Relaxed point defects in YCaZn4 (Imm2)

Each is one defect in a periodic cell, named by the atoms that it adds and removes. Nearby atoms may have rearranged, and its site needn't be the most stable one. Unless it was free, the lattice is the bulk crystal's, which may come from another functional.

One Ca vacancy (Ca7Y8Zn32), relaxed in r2SCAN:
47
Lattice="0 -7.2152 -7.5294 8.8968 7.2152 0 17.7936 14.4304 15.0587" pbc="T T T"
Zn 6.689 -1.427 -5.026
Y 4.448 0 -3.512
Y 8.897 0.058 -3.511
Zn 2.193 -2.174 -2.576
Zn 6.704 2.174 -2.576
Zn 11.09 2.174 -2.576
Zn 4.434 2.196 -1.27
Zn 8.897 2.255 -1.299
Zn 8.897 4.96 -1.299
Zn 13.36 5.019 -1.27
Ca 2.187 -0.007 -0.305
Ca 6.71 0.007 -0.305
Y 6.657 3.608 0.236
Y 11.137 3.608 0.236
Zn 4.47 1.477 1.217
Zn 8.897 1.562 1.241
Zn 8.897 5.653 1.241
Zn 13.324 5.738 1.217
Zn 11.105 5.789 2.503
Zn 15.544 5.821 2.492
Zn 11.147 8.61 2.492
Zn 15.585 8.642 2.503
Ca 4.494 3.608 3.451
Ca 8.897 3.608 3.477
Ca 13.299 3.608 3.451
Y 13.345 7.215 4.017
Zn 6.683 5.112 5.005
Zn 11.111 5.112 5.005
Zn 15.58 9.319 5.005
Zn 20.008 9.319 5.005
Zn 13.36 9.411 6.259
Zn 17.794 9.423 6.279
Zn 17.794 12.223 6.279
Zn 22.228 12.234 6.259
Ca 11.084 7.222 7.224
Ca 15.607 7.209 7.224
Y 15.585 10.823 7.828
Y 20.002 10.823 7.828
Zn 13.324 8.692 8.747
Zn 22.263 12.954 8.747
Zn 17.794 8.823 8.845
Zn 17.794 12.823 8.845
Zn 20.044 13.036 10.022
Zn 24.441 15.825 10.022
Zn 20.002 15.857 10.033
Y 17.794 14.372 11.547
Zn 15.6 12.257 12.482

One Y vacancy (Ca8Y7Zn32), relaxed in r2SCAN:
47
Lattice="0 -7.2152 -7.5294 8.8968 7.2152 0 17.7936 14.4304 15.0587" pbc="T T T"
Zn 6.711 -1.359 -4.947
Y 4.392 0 -3.48
Zn 2.206 -2.118 -2.528
Zn 6.629 2.217 -2.489
Zn 11.165 2.217 -2.489
Zn 8.897 5.038 -1.27
Zn 4.41 2.2 -1.226
Zn 8.897 2.297 -1.226
Zn 13.307 5.015 -1.226
Ca 6.747 0 -0.396
Ca 2.228 0 -0.297
Y 6.666 3.619 0.315
Y 11.127 3.619 0.315
Zn 4.47 1.426 1.244
Zn 8.897 1.487 1.243
Zn 8.897 5.774 1.238
Zn 13.366 5.789 1.244
Zn 15.584 5.812 2.504
Zn 15.584 8.619 2.504
Zn 11.083 5.856 2.582
Zn 11.083 8.575 2.582
Ca 8.897 3.679 3.443
Ca 4.448 3.608 3.454
Y 13.401 7.215 4.05
Zn 6.629 4.999 5.04
Zn 11.165 4.999 5.04
Zn 15.588 9.333 5.001
Zn 19.999 9.333 5.001
Zn 13.384 9.415 6.304
Zn 17.794 9.392 6.259
Zn 17.794 12.134 6.303
Zn 22.281 12.231 6.304
Ca 11.046 7.215 7.133
Ca 15.566 7.215 7.232
Y 15.563 10.812 7.845
Y 20.024 10.812 7.845
Zn 13.324 8.641 8.773
Zn 17.794 8.656 8.768
Zn 17.794 12.943 8.772
Zn 22.221 13.005 8.773
Zn 20.003 13.027 10.033
Zn 20.003 15.834 10.033
Zn 24.505 15.79 10.112
Ca 13.345 10.823 10.983
Ca 17.794 10.751 10.972
Y 17.794 14.43 11.568
Zn 15.588 12.313 12.53

One Zn vacancy (Ca8Y8Zn31), relaxed in r2SCAN:
47
Lattice="0 -7.2152 -7.5294 8.8968 7.2152 0 17.7936 14.4304 15.0587" pbc="T T T"
Zn 6.681 -1.41 -5.007
Ca 4.452 -3.603 -4.051
Y 4.426 -0.033 -3.489
Zn 2.209 -2.096 -2.526
Zn 6.682 2.113 -2.52
Zn 11.112 2.113 -2.52
Zn 4.46 2.175 -1.269
Zn 8.897 2.217 -1.28
Zn 8.897 5.009 -1.277
Zn 13.321 5.041 -1.255
Ca 6.672 0.007 -0.28
Ca 2.11 0.032 -0.227
Y 6.667 3.623 0.26
Y 11.127 3.623 0.26
Zn 4.45 1.501 1.223
Zn 8.897 1.531 1.225
Zn 13.323 5.725 1.235
Zn 8.897 5.568 1.267
Zn 11.113 5.805 2.523
Zn 15.57 5.783 2.498
Zn 11.163 8.608 2.548
Zn 15.569 8.642 2.518
Ca 8.897 3.596 3.485
Ca 13.341 3.613 3.478
Y 13.368 7.182 4.04
Y 8.897 7.177 4.055
Zn 6.667 5.108 5.016
Zn 11.127 5.108 5.016
Zn 15.56 9.296 5.03
Zn 20.027 9.296 5.03
Zn 17.794 9.522 6.245
Zn 13.333 9.391 6.26
Zn 17.794 12.224 6.3
Zn 22.266 12.256 6.274
Ca 11.121 7.222 7.25
Ca 15.683 7.247 7.302
Y 15.516 10.858 7.783
Y 20.071 10.858 7.783
Zn 13.344 8.716 8.753
Zn 17.794 12.923 8.76
Zn 22.264 12.94 8.765
Zn 20.017 12.998 10.027
Zn 20.018 15.857 10.047
Zn 24.424 15.824 10.077
Ca 17.794 10.768 10.913
Y 17.794 14.411 11.545
Zn 15.585 12.334 12.533
